Relaxed surfaces of S5Er4H4Li2 (R-3m)

Miller indices refer to the conventional cell with roughly a = 3.7 Å, c = 53.9 Å. A slab's termination, or an adsorbate's site, needn't be the most stable one. Unless it was free, the lattice is the bulk crystal's, which may come from another functional.

A (0001) slab (4 Er, 4 H, 2 Li and 5 S atoms), relaxed in PBEsol:
15
Lattice="3.7028 0 0 -1.8514 3.2067 0 0 0 31.4015" pbc="T T F"
Li 0 0 7.738
S 0 2.138 8.465
H 0 0 10.303
Er 1.851 1.069 10.275
S 0 2.138 12.09
H 0 0 13.855
Er 1.851 1.069 13.906
S 0 2.138 15.701
Er 0 0 17.495
H 1.851 1.069 17.546
S 0 2.138 19.312
Er 0 0 21.126
H 1.851 1.069 21.099
S 0 2.138 22.936
Li 1.851 1.069 23.664

A (10-11) slab (16 Er, 16 H, 8 Li and 20 S atoms), relaxed in PBEsol:
60
Lattice="3.7028 0 0 -1.8514 17.8085 0 0 0 29.7973" pbc="T T F"
H 0 5.21 7.514
H 0 1.551 7.844
Er 1.851 5.405 8.718
Er 1.851 1.567 9.054
Li 0 9.764 9.288
S 0 7.24 9.478
S 0 3.578 9.821
S 1.851 17.751 10.167
S 1.851 10.651 10.354
S 1.851 14.213 10.434
Li 1.852 8.193 10.573
H 1.852 5.453 10.773
H 1.852 1.903 11.072
Er 0 16.002 11.363
Er 0 12.474 11.494
Er 0 5.583 11.86
Er 0 1.904 12.136
H 1.851 16.079 12.433
Li 1.851 9.969 12.586
H 1.851 12.496 12.593
S 1.852 7.428 12.778
S 1.852 3.822 13.028
S 1.852 0.181 13.315
S 0 14.36 13.586
S 0 10.769 13.734
Li 0 8.319 13.852
H 0 5.682 13.989
H 0 2.115 14.236
Er 1.851 16.253 14.513
Er 1.851 12.608 14.723
Er 1.852 5.778 15.075
Er 1.851 2.133 15.285
H 0 16.271 15.561
H 0 12.704 15.809
Li 0 10.067 15.945
S 0 7.616 16.063
S 0 4.026 16.212
S 0 0.396 16.482
S 1.851 14.563 16.77
S 1.851 10.958 17.019
H 1.852 5.89 17.204
Li 1.852 8.417 17.211
H 1.851 2.306 17.364
Er 0 16.482 17.661
Er 0 12.802 17.937
Er 0 5.911 18.304
Er 0 2.384 18.434
H 1.851 16.483 18.726
H 1.851 12.932 19.024
Li 1.851 10.193 19.225
S 1.851 4.173 19.363
S 1.852 7.734 19.444
S 1.852 0.635 19.63
S 0 14.808 19.977
S 0 11.146 20.319
Li 0 8.622 20.509
Er 1.851 16.819 20.744
Er 1.851 12.981 21.079
H 0 16.835 21.953
H 0 13.176 22.283

A (10-14) slab (16 Er, 16 H, 8 Li and 20 S atoms), relaxed in PBEsol:
60
Lattice="3.7028 0 0 0 18.2833 0 0 0 31.3097" pbc="T T F"
H 0 2.897 7.456
H 0 17.743 8.506
Er 1.851 3.349 8.595
S 0 5.264 8.985
Er 1.851 17.997 9.688
Li 1.851 6.294 9.799
S 0 1.821 10.062
H 1.851 3.861 10.608
S 0 16.639 11.101
H 1.851 0.449 11.601
Er 0 4.224 11.627
Li 1.851 8.784 11.754
S 0 13.258 12.036
S 1.851 6.301 12.122
Er 0 0.67 12.636
S 0 9.798 12.587
Er 1.851 15.182 12.611
S 1.851 2.744 13.13
Li 0 7.357 13.11
Er 1.851 11.768 13.409
H 0 15.451 13.646
H 0 4.792 13.69
S 1.851 17.497 14.135
H 0 11.99 14.485
H 0 1.293 14.647
Er 1.851 5.065 14.755
Li 0 9.469 14.896
S 1.851 13.984 15.111
S 0 7.046 15.405
Er 0 16.02 15.645
Er 1.851 1.514 15.665
S 1.851 10.487 15.904
S 0 3.55 16.199
Li 1.851 8.065 16.414
Er 0 12.468 16.555
H 1.851 16.24 16.663
H 1.851 5.543 16.825
S 0 0.036 17.175
H 1.851 12.742 17.62
H 1.851 2.083 17.664
Er 0 5.765 17.901
Li 1.851 10.176 18.2
S 0 14.789 18.18
Er 0 2.351 18.699
S 1.851 7.735 18.723
Er 1.851 16.863 18.674
S 0 11.233 19.188
S 1.851 4.276 19.274
Li 0 8.75 19.555
Er 1.851 13.309 19.683
H 0 17.085 19.709
S 1.851 0.894 20.209
H 0 13.672 20.701
S 1.851 15.712 21.248
Li 0 11.24 21.511
Er 0 17.82 21.622
S 1.851 12.269 22.324
Er 0 14.184 22.715
H 1.851 18.073 22.804
H 1.851 14.637 23.854

A (11-26) slab (24 Er, 24 H, 12 Li and 30 S atoms), relaxed in PBEsol:
90
Lattice="6.4134 0 0 2.1378 18.1579 0 0 0 27.63" pbc="T T F"
H 5.45 11.969 6.656
Li 6.37 10.505 7.004
S 2.14 10.567 7.614
Er 4.015 12.186 8.137
S 2.214 14.074 8.495
H 6.157 15.955 8.824
Li 3.29 9.166 9.035
Er 4.108 15.802 9.188
S 5.396 10.187 9.287
S 2.138 17.521 9.344
H 3.38 6.119 9.515
H 2.38 1.028 9.584
Er 7.546 11.764 9.866
Er 4.429 0.94 9.968
H 3.195 11.814 9.979
S 6.29 2.834 10.125
S 5.344 13.565 10.228
Er 4.476 4.69 10.635
Li 2.256 6.969 10.639
Er 7.423 15.366 10.598
S 6.486 6.255 10.804
Li 6.343 8.67 10.852
H 3.158 15.276 10.852
S 2.171 9.533 11.175
S 5.336 17.068 11.269
Er 1.114 0.721 11.427
Er 4.309 11.325 11.635
H 5.376 0.701 11.698
H 6.438 11.374 11.652
S 3.188 2.536 11.89
S 2.149 13.11 12.076
Er 0.989 4.227 12.408
H 5.326 4.226 12.445
H 6.41 14.839 12.436
S 3.165 5.95 12.621
Er 4.282 14.875 12.575
Li 5.397 6.761 12.777
Li 3.168 8.389 12.926
S 2.137 16.677 12.905
S 5.384 9.167 13.046
H 2.137 0.385 13.305
Er 4.264 0.269 13.422
Er 7.514 10.904 13.42
H 3.227 10.928 13.452
S 6.391 2.074 13.761
S 5.367 12.686 13.869
H 2.117 3.832 14.178
Er 4.244 3.856 14.21
Er 7.493 14.491 14.208
H 3.208 14.375 14.325
S 6.374 5.593 14.584
Li 2.176 6.371 14.704
S 5.345 16.241 14.725
Li 6.361 7.999 14.853
S 2.179 8.81 15.009
Er 3.201 18.043 15.055
Er 4.355 10.533 15.222
H 6.432 10.534 15.185
H 7.486 18.079 15.194
S 3.195 1.65 15.554
S 2.156 12.224 15.74
H 6.382 14.059 15.932
Er 1.036 3.435 15.995
H 5.32 3.386 15.978
Er 4.231 14.039 16.203
S 2.147 15.85 16.361
S 3.173 5.227 16.455
Li 5.415 6.09 16.778
S 5.272 8.505 16.826
H 4.324 17.642 16.778
Li 3.088 7.791 16.991
Er 7.282 10.07 16.995
Er 6.473 17.552 17.032
S 6.414 1.195 17.402
S 5.468 11.926 17.505
H 2.149 2.946 17.651
Er 7.329 13.82 17.662
Er 4.212 2.996 17.764
H 2.964 13.732 18.046
H 1.965 8.641 18.115
S 6.362 4.573 18.343
S 5.344 15.397 18.286
Er 3.375 17.116 18.442
Li 2.054 5.594 18.595
H 7.739 16.963 18.806
S 3.131 0.686 19.135
Er 1.33 2.574 19.493
S 3.204 4.193 20.016
Li 5.388 4.255 20.626
H 6.308 2.791 20.974

A (11-20) slab (24 Er, 24 H, 12 Li and 30 S atoms), relaxed in PBEsol:
90
Lattice="6.4134 0 0 2.1378 17.7764 0 0 0 24.537" pbc="T T F"
H 2.391 5.596 7.402
S 6.293 7.292 7.437
Li 2.12 7.94 7.404
Li 6.432 9.836 7.404
S 2.258 10.484 7.437
H 6.16 12.18 7.402
H 2.388 1.733 7.54
H 6.163 16.043 7.54
S 6.28 3.596 7.599
S 2.271 14.18 7.599
S 0 0 7.671
Er 4.458 5.484 7.84
Er 4.093 12.292 7.84
Er 4.443 1.719 7.919
Er 4.108 16.057 7.919
Er 1.133 5.482 9.339
Er 7.418 12.294 9.339
Er 1.132 1.815 9.393
Li 5.41 8.104 9.391
Li 3.141 9.672 9.391
Er 7.419 15.961 9.393
S 3.253 3.639 9.506
S 3.236 7.261 9.465
S 5.315 10.515 9.465
S 5.298 14.137 9.506
S 3.207 0 9.632
H 5.422 5.446 9.588
H 3.129 12.33 9.588
H 5.405 1.843 9.651
H 3.146 15.933 9.651
S 0 0 11.329
H 2.164 1.89 11.297
S 6.455 3.656 11.309
H 2.167 5.429 11.279
S 6.443 7.246 11.302
Li 2.174 8.063 11.349
Li 6.377 9.713 11.349
S 2.108 10.53 11.302
H 6.385 12.347 11.279
S 2.096 14.12 11.309
H 6.388 15.886 11.297
Er 4.292 1.823 11.435
Er 4.308 5.464 11.397
Er 4.243 12.312 11.397
Er 4.259 15.953 11.435
Er 1.086 1.823 13.102
Er 1.101 5.464 13.14
Er 7.45 12.312 13.14
Er 7.466 15.953 13.102
S 3.207 0 13.208
H 5.37 1.89 13.24
S 3.248 3.656 13.228
S 3.236 7.246 13.235
Li 5.381 8.063 13.188
Li 3.17 9.713 13.188
S 5.315 10.53 13.235
S 5.303 14.12 13.228
H 3.181 15.886 13.24
H 5.373 5.429 13.258
H 3.178 12.347 13.258
S 0 0 14.905
H 2.198 1.843 14.886
H 2.215 5.446 14.949
H 6.336 12.33 14.949
H 6.353 15.933 14.886
S 6.459 3.639 15.031
S 2.092 14.137 15.031
Er 4.339 1.815 15.144
S 6.443 7.261 15.072
Li 2.204 8.104 15.146
Li 6.348 9.672 15.146
S 2.108 10.515 15.072
Er 4.212 15.961 15.144
Er 4.34 5.482 15.198
Er 4.211 12.294 15.198
Er 1.237 1.719 16.618
Er 7.315 16.057 16.618
Er 1.252 5.484 16.697
Er 7.3 12.292 16.697
S 3.207 0 16.866
S 3.073 3.596 16.938
S 5.478 14.18 16.938
H 5.595 1.733 16.997
H 2.956 16.043 16.997
H 5.598 5.596 17.135
S 3.086 7.292 17.1
Li 5.326 7.94 17.133
Li 3.225 9.836 17.133
S 5.465 10.484 17.1
H 2.953 12.18 17.135
